Relaxed point defects in ZrTiN4Zn2 (P1)

Each is one defect in a periodic cell, named by the atoms that it adds and removes. Nearby atoms may have rearranged, and its site needn't be the most stable one. Unless it was free, the lattice is the bulk crystal's, which may come from another functional.

Zr in place of one N atom (N31Ti8Zn16Zr9, charge -1), loosely relaxed in r2SCAN:
64
Lattice="-5.4762 -6.3148 5.2113 5.4861 6.3533 5.2684 -5.5583 6.3775 -5.2217" pbc="T T T"
Zn -4.577 6.428 -2.433
Zn -3.653 3.215 -2.32
Zn -6.64 4.793 -2.318
N -1.877 3.071 -1.263
N -7.368 3.2 -1.346
N -4.55 4.805 -1.306
N -1.925 9.607 -1.244
Ti -8.229 1.576 -0.082
Ti -2.708 1.634 0.031
Zr -5.584 3.155 -0.041
Ti -2.837 8.142 0.045
Zr 0.044 3.162 0.132
Ti -2.837 4.733 0.05
Zr -0.01 9.614 0.144
N -1.035 4.803 0.938
N -3.576 6.393 0.89
N -1.055 7.948 0.94
N -3.579 0.023 0.964
N -9.25 0.069 1.05
N -1.008 1.582 1.011
N -3.602 3.186 0.959
N -6.558 4.805 1.002
N -1.07 11.177 1.04
N -6.485 1.635 1.125
Zr -7.496 0.041 2.144
Zn -3.667 6.405 2.831
Zn -3.582 -3.196 2.873
Zn -3.595 0.047 2.895
Zn -1.101 1.665 2.925
Zn 1.856 3.215 2.921
Zn -3.628 3.293 2.898
Zn -0.954 4.831 2.864
Zn -6.541 4.861 2.91
Zn 1.815 6.395 2.895
Zn -0.967 7.973 2.867
Zn -6.139 -2.019 2.971
Zn -6.151 2.105 2.965
N -4.455 -1.579 3.924
N -1.808 0.026 3.931
N 0.946 1.643 3.941
N -4.478 1.675 3.935
N -1.864 3.238 3.919
N -4.628 4.819 3.871
N 0.913 4.808 3.875
N -1.895 6.399 3.899
N 0.897 7.976 3.884
N 3.586 6.337 3.957
Zr -5.471 6.423 5.148
Zr -5.462 0.057 5.196
Zr -0.055 3.312 5.222
Ti -2.732 4.885 5.19
Zr 0.004 6.402 5.204
Ti -2.748 -1.563 5.3
Zr -0.009 0.043 5.323
Ti -2.763 1.699 5.308
Ti 2.783 4.889 5.287
N -3.55 -3.116 6.207
N -3.597 0.046 6.169
N -1.023 1.635 6.239
N -3.6 3.21 6.233
N 1.913 3.223 6.2
N -0.991 4.806 6.396
Zn -0.987 1.576 8.146
N 0.92 1.631 9.103

Zr in place of one N atom (N31Ti8Zn16Zr9, charge -3, atomic moments summing to 1.6 μB), loosely relaxed in r2SCAN:
64
Lattice="-5.4762 -6.3148 5.2113 5.4861 6.3533 5.2684 -5.5583 6.3775 -5.2217" pbc="T T T"
Zn -4.459 6.427 -2.354
Zn -3.651 3.228 -2.311
Zn -6.605 4.786 -2.291
N -7.362 3.162 -1.358
N -1.868 3.031 -1.28
N -4.635 4.777 -1.302
N -1.915 9.666 -1.243
Ti -8.227 1.566 -0.074
Ti -2.725 1.67 0.023
Zr -5.597 3.169 -0.025
Ti -2.822 4.762 0.018
Ti -2.816 8.081 0.036
Zr 0.052 3.156 0.133
Zr -0.011 9.625 0.139
N -3.579 0.024 0.948
N -3.622 3.173 0.942
N -1.035 4.811 0.919
N -3.601 6.399 0.893
N -1.047 7.939 0.925
N -1.003 1.593 1.023
N -6.567 4.81 1.003
N -9.24 0.06 1.08
N -6.474 1.645 1.136
N -1.062 11.169 1.063
Zr -7.442 0.038 2.158
Zn -3.561 -3.213 2.848
Zn -0.948 4.831 2.849
Zn -3.672 6.407 2.839
Zn -3.595 0.052 2.868
Zn -1.089 1.673 2.941
Zn 1.866 3.203 2.936
Zn -3.613 3.312 2.876
Zn -6.531 4.879 2.908
Zn 1.827 6.387 2.898
Zn -0.948 7.969 2.856
Zn -6.14 -1.997 3
Zn -6.174 2.075 3.016
N -4.401 -1.614 3.912
N -1.833 0.023 3.94
N -4.426 1.712 3.929
N 0.859 1.664 3.935
N -1.865 3.272 3.911
N -4.62 4.829 3.881
N 0.903 4.811 3.862
N -1.896 6.4 3.885
N 0.9 7.97 3.882
N 3.595 6.333 3.953
Zr -5.515 0.051 5.078
Zr -0.051 3.297 5.225
Ti -2.73 4.894 5.189
Zr -5.477 6.426 5.186
Zr 0.002 6.398 5.203
Ti -2.796 -1.523 5.293
Zr -0.046 0.049 5.33
Ti -2.815 1.677 5.305
Ti 2.783 4.855 5.293
N -3.561 -3.108 6.221
N -3.624 0.056 6.169
N -1.027 1.638 6.24
N -3.612 3.208 6.245
N 1.903 3.241 6.175
N -0.979 4.789 6.395
Zn -0.98 1.551 8.143
N 0.929 1.627 9.116

Zr in place of one N atom (N31Ti8Zn16Zr9, charge +2, atomic moments summing to 0.9 μB), loosely relaxed in r2SCAN:
64
Lattice="-5.4762 -6.3148 5.2113 5.4861 6.3533 5.2684 -5.5583 6.3775 -5.2217" pbc="T T T"
Zn -4.715 6.42 -2.527
Zn -3.649 3.218 -2.309
Zn -6.688 4.746 -2.32
N -1.865 3.076 -1.25
N -7.373 3.158 -1.336
N -4.545 4.82 -1.314
N -1.912 9.622 -1.235
Ti -8.304 1.738 -0.066
Zr -5.572 3.192 -0.028
Ti -2.684 1.636 0.059
Ti -2.808 4.718 0.064
Zr -5.516 6.416 0.109
Ti -2.812 8.127 0.062
Zr 0.027 3.183 0.15
Zr -0.019 9.606 0.155
N -3.561 0.019 0.942
N -3.551 6.392 0.886
N -9.228 0.07 0.988
N -0.989 1.563 1.026
N -3.605 3.181 0.952
N -6.543 4.797 0.982
N -1.032 4.807 0.959
N -1.053 7.954 0.957
N -1.044 11.199 1.048
N -6.499 1.545 1.116
Zr -7.549 0.036 2.155
Zn -3.627 6.415 2.832
Zn -3.6 -3.169 2.865
Zn -3.622 0.047 2.88
Zn -1.167 1.648 2.933
Zn 1.865 3.198 2.924
Zn -3.649 3.277 2.888
Zn -0.987 4.807 2.877
Zn -6.519 4.853 2.895
Zn 1.872 6.392 2.899
Zn -1.024 7.927 2.882
Zn -6.14 -1.993 2.974
Zn -6.16 2.093 2.972
N -4.464 -1.566 3.938
N 0.948 1.623 3.928
N -4.489 1.676 3.947
N -4.608 4.817 3.868
N 0.896 4.805 3.908
N 3.618 6.346 3.943
N 0.875 7.976 3.918
N -1.831 -0.02 3.951
N -1.88 3.216 3.95
N -1.905 6.356 3.956
Ti -2.771 4.837 5.131
Zr -5.497 6.429 5.093
Zr 0.094 6.395 5.127
Zr -5.468 0.066 5.195
Zr -0.037 3.259 5.241
Ti -2.735 -1.458 5.278
Ti -2.768 1.718 5.329
Ti 2.81 4.849 5.31
N -3.524 -3.151 6.194
N -3.588 0.058 6.181
N -1.003 1.65 6.225
N -3.574 3.244 6.23
N 1.92 3.23 6.193
N -0.993 4.9 6.387
Zn -0.958 1.607 8.137
N 0.949 1.65 9.112

Zr in place of one N atom (N31Ti8Zn16Zr9, charge +4, atomic moments summing to 0.7 μB), loosely relaxed in r2SCAN:
64
Lattice="-5.4762 -6.3148 5.2113 5.4861 6.3533 5.2684 -5.5583 6.3775 -5.2217" pbc="T T T"
Zr -5.564 6.356 -5.198
Zn -3.647 3.139 -2.36
Zn -6.558 4.727 -2.366
Zn -4.075 6.248 -2.323
N -2 6.327 -1.376
N -1.974 9.399 -1.428
N -7.425 3.135 -1.347
N -1.889 3.12 -1.251
N -4.645 4.72 -1.3
Ti -8.431 1.693 -0.403
Zr -5.521 3.26 -0.146
Ti -2.653 1.693 0.032
Zr 0.005 3.225 0.08
Ti -2.787 4.838 0.068
Ti -2.829 8.028 0.116
N -3.63 6.368 0.939
N -1.072 7.961 0.928
N -3.636 0.055 1.004
N -9.031 0.186 1.025
N -1.029 1.597 1.018
N -3.653 3.156 1.006
N -6.573 4.737 1.016
N -1.059 4.812 0.975
N -1.093 11.123 0.989
Zn -4.814 1.594 1.984
Zr -7.478 1.525 2.375
Zn -3.698 -3.094 2.811
Zn -0.992 7.965 2.826
Zn -6.505 -1.607 2.916
Zn -3.465 -0.259 2.933
Zn 1.622 3.321 2.914
Zn -6.575 4.813 2.929
Zn -1.046 4.794 2.893
Zn -3.733 6.343 2.86
Zn 1.865 6.421 2.887
Zn -1.039 1.585 2.953
Zn -3.517 3.498 2.952
N -4.61 -1.594 3.912
N -4.436 1.641 3.948
N 0.874 1.597 3.941
N 0.876 4.84 3.927
N -4.67 4.868 3.916
N 0.827 7.969 3.891
N -1.805 -0.108 3.968
N -1.85 3.21 3.984
N 3.594 6.331 4.013
N -1.956 6.387 3.968
Zr -5.497 0.079 5.135
Zr -5.556 3.231 5.123
Zr -0.019 6.36 5.067
Zr -0.057 0.048 5.308
Ti -2.814 1.738 5.31
Zr -0.052 3.203 5.285
Ti -2.71 -1.501 5.352
Ti -2.741 4.911 5.416
Ti 2.711 4.921 5.356
N -3.49 -3.296 6.208
N -3.613 0.026 6.17
N 1.912 3.217 6.161
N -3.649 3.262 6.186
N -1.045 1.631 6.26
N -1.045 4.883 6.268
Zn -0.983 1.602 8.173
N 0.92 1.625 9.117

Zr in place of one N atom (N31Ti8Zn16Zr9, charge +6, atomic moments summing to 0.5 μB), loosely relaxed in r2SCAN:
64
Lattice="-5.4762 -6.3148 5.2113 5.4861 6.3533 5.2684 -5.5583 6.3775 -5.2217" pbc="T T T"
Zr -3.19 5.015 -2.811
Zn -6.538 4.861 -2.27
N -1.917 3.534 -1.4
N -4.588 4.828 -1.274
N -4.562 1.539 -1.222
N -7.357 3.239 -1.222
N -1.879 9.605 -1.181
Ti -8.148 1.665 0.005
Zr -5.479 3.233 0.006
Zr -5.404 6.424 -0.029
Zr -5.503 0.024 0.08
Ti -2.752 1.462 0.146
Zr -0.01 9.552 0.147
Ti -2.762 4.645 0.221
Ti -2.824 8.141 0.165
N -3.514 6.41 0.9
N -3.563 0.014 1.039
N -9.121 0.132 0.974
N -0.905 1.58 1.026
N -6.541 1.651 1.03
N -3.56 3.12 1.016
N -6.504 4.824 1.011
N -1.007 4.779 0.985
N -1.027 7.957 1.03
N -1.045 11.192 1.08
Zn 1.115 1.346 2.19
Zn -5.948 -1.688 2.783
Zn -3.648 6.503 2.831
Zn 2.062 8.793 2.812
Zn -3.532 -3.158 2.943
Zn -1.335 1.733 2.864
Zn -6.44 1.78 2.947
Zn -3.786 3.177 2.921
Zn -6.449 4.83 2.922
Zn -0.888 4.876 2.878
Zn -0.959 7.981 2.948
Zn -3.655 0.057 2.969
Zn 1.984 3.488 3.008
Zn 1.865 6.238 2.998
N -1.915 3.287 3.947
N -4.542 4.833 3.91
N -4.453 -1.527 3.981
N -1.847 0.122 3.987
N -4.626 1.635 3.979
N 1.009 1.733 4.043
N 0.846 4.824 3.986
N -1.898 6.426 3.987
N 3.633 6.397 4.012
Ti -2.723 4.79 4.889
Zr -5.512 6.424 5.143
Zr -5.47 -3.097 5.195
Ti -2.615 1.47 5.25
Zr -5.375 0.074 5.349
Zr -0.001 3.247 5.267
Ti -2.655 -1.632 5.388
Ti 2.86 4.781 5.404
N -1.013 1.62 6.235
N -3.579 -3.18 6.271
N -3.539 0.053 6.271
N 1.909 3.242 6.284
N -1.152 4.831 6.288
N -3.628 3.463 6.371
Zn -0.852 1.579 8.124
N 0.925 1.652 9.123

Zr in place of one N atom (N31Ti8Zn16Zr9, charge -4, atomic moments summing to 0.7 μB), loosely relaxed in r2SCAN:
64
Lattice="-5.4762 -6.3148 5.2113 5.4861 6.3533 5.2684 -5.5583 6.3775 -5.2217" pbc="T T T"
Zn -3.649 3.223 -2.313
Zn -6.593 4.789 -2.276
Zn -4.403 6.435 -2.333
N -7.356 3.157 -1.362
N -1.868 2.993 -1.283
N -4.627 4.773 -1.305
N -1.916 9.71 -1.24
Ti -8.228 1.573 -0.065
Ti -2.717 1.68 0.029
Zr -5.597 3.164 -0.021
Ti -2.814 4.774 -0.009
Ti -2.806 8.07 0.028
Zr 0.047 3.155 0.14
Zr -0.017 9.629 0.14
N -3.576 0.023 0.943
N -3.621 3.177 0.941
N -1.044 4.804 0.924
N -3.605 6.399 0.891
N -1.058 7.948 0.929
N -1.001 1.592 1.037
N -6.562 4.812 0.999
N -9.218 0.058 1.086
N -6.462 1.648 1.141
N -1.055 11.171 1.08
Zr -7.401 0.028 2.156
Zn -3.552 -3.218 2.845
Zn -0.952 4.829 2.85
Zn -3.671 6.41 2.838
Zn -3.605 0.051 2.857
Zn 1.868 3.206 2.937
Zn -3.613 3.31 2.873
Zn -6.522 4.903 2.899
Zn 1.827 6.386 2.9
Zn -0.948 7.973 2.856
Zn -6.156 -2.002 3.031
Zn -1.089 1.672 2.952
Zn -6.213 2.079 3.042
N -4.383 -1.629 3.912
N -1.844 0.02 3.942
N -4.422 1.719 3.926
N 0.85 1.671 3.928
N -1.866 3.276 3.908
N -4.618 4.831 3.878
N 0.895 4.812 3.853
N -1.904 6.404 3.889
N 0.897 7.972 3.871
N 3.592 6.334 3.957
Zr -5.573 0.047 5.007
Zr -0.049 3.297 5.228
Ti -2.731 4.885 5.191
Zr -5.462 6.425 5.197
Zr 0.004 6.397 5.196
Ti -2.828 -1.503 5.292
Zr -0.056 0.051 5.325
Ti -2.852 1.66 5.303
Ti 2.799 4.849 5.293
N -3.562 -3.106 6.224
N -3.64 0.058 6.171
N -1.023 1.636 6.235
N -3.613 3.206 6.245
N 1.901 3.237 6.174
N -0.967 4.78 6.405
Zn -0.973 1.533 8.135
N 0.93 1.626 9.117

Zr in place of one Zn atom (N32Ti8Zn15Zr9, charge +2), relaxed in r2SCAN:
64
Lattice="-5.4762 -6.3148 5.2113 5.4861 6.3533 5.2684 -5.5583 6.3775 -5.2217" pbc="T T T"
Zr -3.671 6.393 -2.356
Zn -3.639 3.138 -2.344
Zn -6.572 4.779 -2.335
N -4.602 4.842 -1.357
N -1.887 3.15 -1.276
N -7.391 3.156 -1.326
N -1.897 6.325 -1.331
N -1.922 9.483 -1.267
Ti -8.26 1.795 -0.031
Zr -5.536 3.218 -0.02
Ti -2.711 1.684 0.065
Ti -2.747 8.112 0.138
Ti -2.742 4.815 0.162
N -9.11 0.058 0.809
N -3.589 0.03 0.949
N -6.55 1.639 0.961
N -1.011 1.592 0.984
N -3.615 3.213 0.956
N -6.569 4.8 0.996
N -1.019 4.791 0.995
N -3.614 6.387 0.96
N -1.043 7.977 1.002
N -1.064 11.18 1.012
Zn -3.64 -3.127 2.871
Zn -6.427 -1.603 2.88
Zn -3.644 0.042 2.895
Zn -1.036 1.558 2.912
Zn -6.412 1.689 2.883
Zn -3.67 3.22 2.9
Zn 1.88 3.253 2.906
Zn -6.538 4.776 2.916
Zn -0.953 4.753 2.906
Zn -3.671 6.409 2.896
Zn 1.83 6.372 2.919
Zn -0.997 7.929 2.917
N -4.576 -1.535 3.894
N -4.584 1.642 3.903
N 0.93 1.56 3.889
N -1.874 3.146 3.936
N -4.622 4.815 3.881
N 0.91 4.78 3.916
N -1.876 6.304 3.912
N 0.876 7.979 3.926
N -1.85 -0.053 3.955
N 3.607 6.318 3.95
Zr -5.467 -3.111 5.208
Zr -5.468 0.08 5.22
Zr -5.504 3.279 5.237
Zr -0.011 3.256 5.237
Ti -2.719 4.918 5.183
Zr -0.01 6.418 5.233
Ti -2.724 -1.424 5.262
Ti -2.754 1.763 5.295
Ti 2.769 4.89 5.327
Zr -0.027 0.052 5.371
N -3.562 -3.159 6.168
N -3.585 0.051 6.185
N -1.024 1.659 6.236
N -3.602 3.235 6.191
N 1.907 3.214 6.201
N -1.053 4.821 6.222
Zn -0.986 1.643 8.151
N 0.933 1.646 9.12
Zr 0.006 0.061 10.359

Ti in place of one N atom (N31Ti9Zn16Zr8, charge +1), loosely relaxed in r2SCAN:
64
Lattice="-5.4762 -6.3148 5.2113 5.4861 6.3533 5.2684 -5.5583 6.3775 -5.2217" pbc="T T T"
Zn -3.659 3.195 -2.326
Zn -6.565 4.791 -2.292
Zn -4.07 6.425 -2.196
N -7.395 3.149 -1.331
N -1.878 3.084 -1.268
N -4.67 4.768 -1.292
N -1.932 9.595 -1.251
Ti -8.314 1.766 -0.068
Zr -5.563 3.222 -0.026
Ti -2.841 4.747 0.027
Ti -2.842 8.118 0.031
Ti -2.688 1.637 0.058
Zr 0.007 3.189 0.12
Zr -0.035 9.593 0.126
N -3.582 0.023 0.927
N -3.616 3.193 0.947
N -1.066 4.824 0.92
N -3.6 6.387 0.881
N -1.085 7.932 0.922
N -9.114 0.091 1.033
N -6.522 1.564 1.049
N -1.016 1.592 1.031
N -6.577 4.784 1.015
N -1.064 11.172 1.059
Ti -7.368 0.044 1.948
Zn -1.006 4.794 2.848
Zn -3.66 6.399 2.846
Zn -3.608 -3.158 2.86
Zn -3.624 0.047 2.865
Zn 1.85 3.211 2.912
Zn -3.658 3.265 2.884
Zn -6.504 4.853 2.932
Zn 1.891 6.391 2.881
Zn -1.042 7.934 2.853
Zn -6.24 -1.867 2.999
Zn -1.039 1.604 2.953
Zn -6.25 1.979 2.98
N -4.469 -1.586 3.922
N -4.508 1.686 3.926
N -1.903 3.215 3.948
N -4.613 4.825 3.913
N 0.9 4.802 3.869
N -1.902 6.346 3.909
N 0.877 7.972 3.875
N -1.857 -0.014 3.964
N 0.835 1.663 3.959
N 3.628 6.337 3.979
Zr 0.072 6.397 5.051
Zr -5.474 0.066 5.151
Zr -0.033 3.256 5.246
Ti -2.765 4.818 5.156
Zr -5.461 6.425 5.247
Ti -2.76 -1.448 5.258
Zr -0.038 0.043 5.344
Ti -2.772 1.72 5.298
Ti 2.805 4.869 5.314
N -3.549 -3.141 6.185
N -3.619 0.06 6.163
N -3.598 3.236 6.218
N 1.905 3.225 6.191
N -1.04 1.659 6.262
N -0.996 4.882 6.332
Zn -0.942 1.586 8.175
N 0.952 1.633 9.162

Ti in place of one N atom (N31Ti9Zn16Zr8, charge +3, atomic moments summing to 1.6 μB), loosely relaxed in r2SCAN:
64
Lattice="-5.4762 -6.3148 5.2113 5.4861 6.3533 5.2684 -5.5583 6.3775 -5.2217" pbc="T T T"
Zn -3.647 3.195 -2.332
Zn -6.573 4.798 -2.287
Zn -4.143 6.421 -2.244
N -7.389 3.145 -1.319
N -1.873 3.114 -1.257
N -4.651 4.77 -1.278
N -1.931 9.602 -1.243
Ti -8.357 1.836 -0.136
Zr -10.985 0.068 -0.014
Zr -5.54 3.228 -0.028
Ti -2.695 1.609 0.069
Zr -0.02 3.209 0.135
Ti -2.839 4.724 0.054
Ti -2.845 8.117 0.058
Zr -0.04 9.586 0.142
N -3.586 0.022 0.924
N -1.072 4.828 0.927
N -3.585 6.39 0.88
N -1.086 7.936 0.927
N -9.102 0.091 1.022
N -6.548 1.55 1.046
N -1.018 1.584 1.034
N -3.623 3.189 0.954
N -6.58 4.785 1.016
N -1.067 11.173 1.065
Ti -7.384 0.047 1.899
Zn -0.99 4.786 2.843
Zn -3.641 6.394 2.84
Zn -3.618 -3.123 2.862
Zn -3.633 0.047 2.865
Zn -6.256 2.039 2.949
Zn -3.665 3.225 2.888
Zn 1.861 3.2 2.906
Zn -6.493 4.864 2.935
Zn 1.914 6.382 2.887
Zn -1.037 7.923 2.852
Zn -6.217 -1.9 2.956
Zn -1.045 1.593 2.958
N -4.502 -4.719 3.92
N -4.495 -1.567 3.925
N -4.545 1.669 3.921
N -4.591 4.825 3.923
N 0.907 4.791 3.879
N -1.889 6.331 3.9
N 0.881 7.976 3.889
N -1.86 -0.021 3.977
N 0.858 1.657 3.97
N -1.901 3.206 3.954
N 3.648 6.354 3.987
Zr 0.082 6.387 5.022
Ti -2.783 4.796 5.081
Zr -5.458 0.07 5.169
Zr -0.03 3.244 5.243
Ti -2.742 -1.432 5.271
Ti -2.762 1.721 5.323
Ti 2.797 4.846 5.324
Zr -0.018 0.042 5.362
N -3.551 -3.15 6.174
N -3.616 0.063 6.175
N -3.589 3.244 6.209
N 1.906 3.223 6.202
N -1.037 1.66 6.269
N -1.012 4.89 6.322
Zn -0.941 1.608 8.184

Ti in place of one N atom (N31Ti9Zn16Zr8, charge +5), loosely relaxed in r2SCAN:
64
Lattice="-5.4762 -6.3148 5.2113 5.4861 6.3533 5.2684 -5.5583 6.3775 -5.2217" pbc="T T T"
Zn -3.604 3.113 -2.313
Zn -6.504 4.81 -2.31
Ti -3.519 6.139 -2.235
N -4.517 4.784 -1.355
N -4.306 7.683 -1.388
N -4.552 1.603 -1.284
N -1.859 3.206 -1.274
N -7.356 3.184 -1.249
N -1.836 9.487 -1.242
Ti -8.121 1.641 -0.07
Zr -5.463 0.022 0.005
Zr -5.48 3.162 0.036
Ti -2.677 1.545 0.081
Zr -5.494 6.379 0.093
Zr -0.015 9.524 0.074
Ti -2.7 4.612 0.242
Ti -2.755 8.09 0.163
N -3.511 6.341 0.902
N -3.523 0.019 0.989
N -6.515 1.609 1.006
N -0.91 1.588 1.041
N -3.561 3.113 1.043
N -0.969 4.738 1.001
N -6.501 4.777 1.015
N -1.019 7.917 1.016
N -1.029 11.141 1.045
N -9.153 0.071 1.097
Zn 0.866 1.759 1.973
Zn -3.574 -3.164 2.879
Zn -6.468 -1.386 2.94
Zn -3.685 -0.006 2.927
Zn -1.53 1.565 2.864
Zn 2.169 3.646 2.88
Zn -6.381 4.792 2.933
Zn -0.955 4.8 2.919
Zn -3.595 6.404 2.861
Zn -0.941 7.958 2.931
Zn -6.453 1.55 2.954
Zn -3.727 3.205 2.973
Zn 1.873 6.415 2.976
N -4.555 -1.537 3.881
N -4.538 4.81 3.946
N 0.914 4.787 3.94
N -1.819 -0.042 3.993
N -4.574 1.592 3.961
N -1.863 3.208 3.996
N 3.658 6.332 4
N -1.886 6.405 4.028
Zr -5.452 -3.089 5.023
Zr -5.486 6.376 5.137
Ti -2.631 -1.568 5.288
Zr -5.345 0.037 5.337
Zr 0.003 3.258 5.252
Ti -2.71 4.721 5.274
Ti -2.684 1.628 5.39
Ti 2.84 4.826 5.393
N -3.565 -3.156 6.208
N -3.508 0.008 6.247
N -0.938 1.604 6.223
N -3.548 3.201 6.228
N 1.942 3.182 6.215
N -1.002 4.749 6.26
Zn -0.944 1.625 8.137
N 0.97 1.602 9.12

Ti in place of one N atom (N31Ti9Zn16Zr8, charge +7), loosely relaxed in r2SCAN:
64
Lattice="-5.4762 -6.3148 5.2113 5.4861 6.3533 5.2684 -5.5583 6.3775 -5.2217" pbc="T T T"
Zn -3.629 3.21 -2.359
Zn -4.42 6.417 -2.391
Zn -6.633 4.831 -2.305
N -7.403 3.2 -1.291
N -4.571 4.792 -1.274
N -1.896 3.19 -1.245
N -1.926 9.527 -1.236
Ti -8.386 1.849 -0.157
Zr -5.525 3.215 -0.118
Ti -2.705 1.565 0.103
Zr -0.034 3.232 0.135
Ti -2.85 4.631 0.137
Zr -5.519 6.419 0.181
Ti -2.846 8.177 0.159
Zr -0.051 9.557 0.169
N -3.598 0.024 0.941
N -1.073 4.839 0.927
N -3.537 6.398 0.859
N -1.082 7.927 0.95
N -9.039 0.077 1.038
N -1.012 1.568 1.031
N -3.654 3.165 0.993
N -6.538 4.759 1.042
N -6.584 1.496 1.061
N -1.062 11.189 1.059
Ti -7.406 0.041 1.91
Zn -6.147 -2.126 2.788
Zn -6.158 2.215 2.821
Zn -0.977 4.83 2.825
Zn -3.61 6.424 2.816
Zn -3.622 -3.081 2.897
Zn -3.663 0.04 2.893
Zn -1.114 1.576 2.946
Zn -3.66 3.169 2.911
Zn 1.897 3.207 2.888
Zn 1.908 6.387 2.913
Zn -1.05 7.924 2.857
Zn -6.525 4.868 2.959
N -4.494 -4.717 3.925
N -4.627 -1.516 3.892
N -4.618 1.63 3.912
N 0.918 4.797 3.889
N -1.891 6.335 3.901
N 0.876 7.987 3.898
N -1.852 -0.012 4.01
N 0.919 1.646 3.963
N -1.896 3.222 3.961
N -4.559 4.829 3.952
N 3.649 6.363 4.01
Ti -2.833 4.726 4.979
Zr 0.055 6.389 5.003
Zr 0.009 3.227 5.139
Ti -2.634 -1.485 5.305
Zr -5.345 0.069 5.28
Ti -2.693 1.705 5.374
Ti 2.78 4.873 5.364
N -3.547 -3.147 6.156
N -3.55 0.058 6.212
N 1.877 3.249 6.242
N -3.567 3.253 6.179
N -0.988 1.699 6.283
N -1.097 4.96 6.315
Zn -0.961 1.592 8.195
Zr 0.016 0.055 10.431

Ti in place of one N atom (N31Ti9Zn16Zr8, charge -1), loosely relaxed in r2SCAN:
64
Lattice="-5.4762 -6.3148 5.2113 5.4861 6.3533 5.2684 -5.5583 6.3775 -5.2217" pbc="T T T"
Zn -3.665 3.199 -2.331
Zn -6.536 4.824 -2.299
Zn -4.135 6.425 -2.216
N -1.894 3.091 -1.266
N -7.38 3.22 -1.338
N -4.616 4.77 -1.28
N -1.939 9.609 -1.245
Ti -8.226 1.559 -0.095
Ti -2.701 1.605 0.041
Zr -5.594 3.16 -0.022
Ti -2.86 4.707 0.041
Ti -2.864 8.143 0.046
Zr 0.04 3.168 0.108
Zr -0.02 9.614 0.125
N -3.591 0.026 0.949
N -1.056 4.809 0.911
N -3.595 6.391 0.865
N -1.074 7.945 0.917
N -1.013 1.591 1.013
N -3.612 3.185 0.96
N -6.581 4.797 1.019
N -9.177 0.063 1.095
N -6.481 1.605 1.111
N -1.076 11.168 1.051
Ti -7.389 0.041 1.922
Zn -0.985 4.795 2.839
Zn -3.69 6.409 2.813
Zn -0.994 8.003 2.846
Zn -3.595 -3.17 2.883
Zn -3.579 0.044 2.885
Zn -1.002 1.631 2.935
Zn 1.845 3.225 2.913
Zn -3.645 3.27 2.902
Zn -6.53 4.861 2.932
Zn 1.827 6.392 2.884
Zn -6.247 -1.886 3.009
Zn -6.263 1.991 3.003
N -1.905 6.397 3.836
N -4.483 -1.576 3.914
N -1.814 0.026 3.933
N -4.513 1.675 3.924
N -1.876 3.214 3.925
N -4.629 4.828 3.883
N 0.897 4.802 3.86
N 0.883 7.978 3.87
N 0.893 1.668 3.967
N 3.585 6.346 3.978
Zr -0.015 6.4 5.119
Zr -5.446 0.058 5.188
Zr -0.057 3.305 5.242
Ti -2.73 4.902 5.174
Zr -5.438 6.418 5.226
Ti -2.753 -1.577 5.289
Zr -0.054 0.043 5.322
Ti -2.763 1.725 5.291
Ti 2.792 4.894 5.3
N -3.559 -3.12 6.199
N -3.607 0.047 6.156
N -3.606 3.218 6.222
N 1.903 3.227 6.207
N -1.047 1.644 6.256
N -0.983 4.833 6.376
Zn -0.97 1.591 8.166
N 0.918 1.624 9.121

Ti in place of one N atom (N31Ti9Zn16Zr8, charge -3), loosely relaxed in r2SCAN:
64
Lattice="-5.4762 -6.3148 5.2113 5.4861 6.3533 5.2684 -5.5583 6.3775 -5.2217" pbc="T T T"
Zn -3.671 3.2 -2.323
Zn -6.512 4.801 -2.281
Zn -4.047 6.459 -2.177
N -1.888 2.983 -1.272
N -7.368 3.191 -1.349
N -4.623 4.77 -1.287
N -1.927 9.707 -1.227
Ti -8.224 1.576 -0.059
Zr -5.599 3.156 0.002
Ti -2.839 4.742 -0.027
Ti -2.839 8.102 0.032
Ti -2.682 1.672 0.054
Zr 0.064 3.164 0.113
Zr -0.027 9.621 0.108
N -3.596 0.021 0.936
N -3.624 3.17 0.949
N -1.059 4.799 0.916
N -3.598 6.401 0.862
N -1.071 7.946 0.92
N -0.992 1.598 1.031
N -6.582 4.812 1.007
N -9.145 0.048 1.111
N -6.452 1.594 1.134
N -1.047 11.175 1.073
Ti -7.335 0.015 1.952
Zn -0.999 4.786 2.842
Zn -3.681 6.417 2.813
Zn -0.992 8.004 2.85
Zn -3.573 -3.17 2.86
Zn -3.594 0.054 2.859
Zn -1.022 1.635 2.949
Zn 1.863 3.233 2.927
Zn -3.661 3.264 2.883
Zn -6.506 4.886 2.914
Zn 1.828 6.388 2.881
Zn -6.321 -1.89 3.078
Zn -6.391 1.95 3.081
N 0.869 4.802 3.835
N -1.915 6.396 3.849
N -4.456 -1.599 3.903
N -1.835 0.003 3.928
N -4.501 1.693 3.917
N -1.892 3.216 3.932
N -4.616 4.838 3.876
N 0.871 7.975 3.852
N 0.847 1.678 3.953
N 3.582 6.325 3.973
Zr -5.535 0.045 5.082
Zr -0.005 6.397 5.105
Ti -2.735 4.895 5.185
Zr -5.4 6.423 5.24
Ti -2.801 -1.506 5.274
Zr -0.064 0.048 5.308
Ti -2.816 1.726 5.282
Zr -0.03 3.298 5.256
Ti 2.833 4.912 5.306
N -3.64 0.056 6.145
N -3.551 -3.114 6.207
N -1.044 1.638 6.243
N -3.613 3.214 6.23
N 1.9 3.243 6.184
N -0.956 4.825 6.401
Zn -0.961 1.533 8.152
N 0.927 1.627 9.119
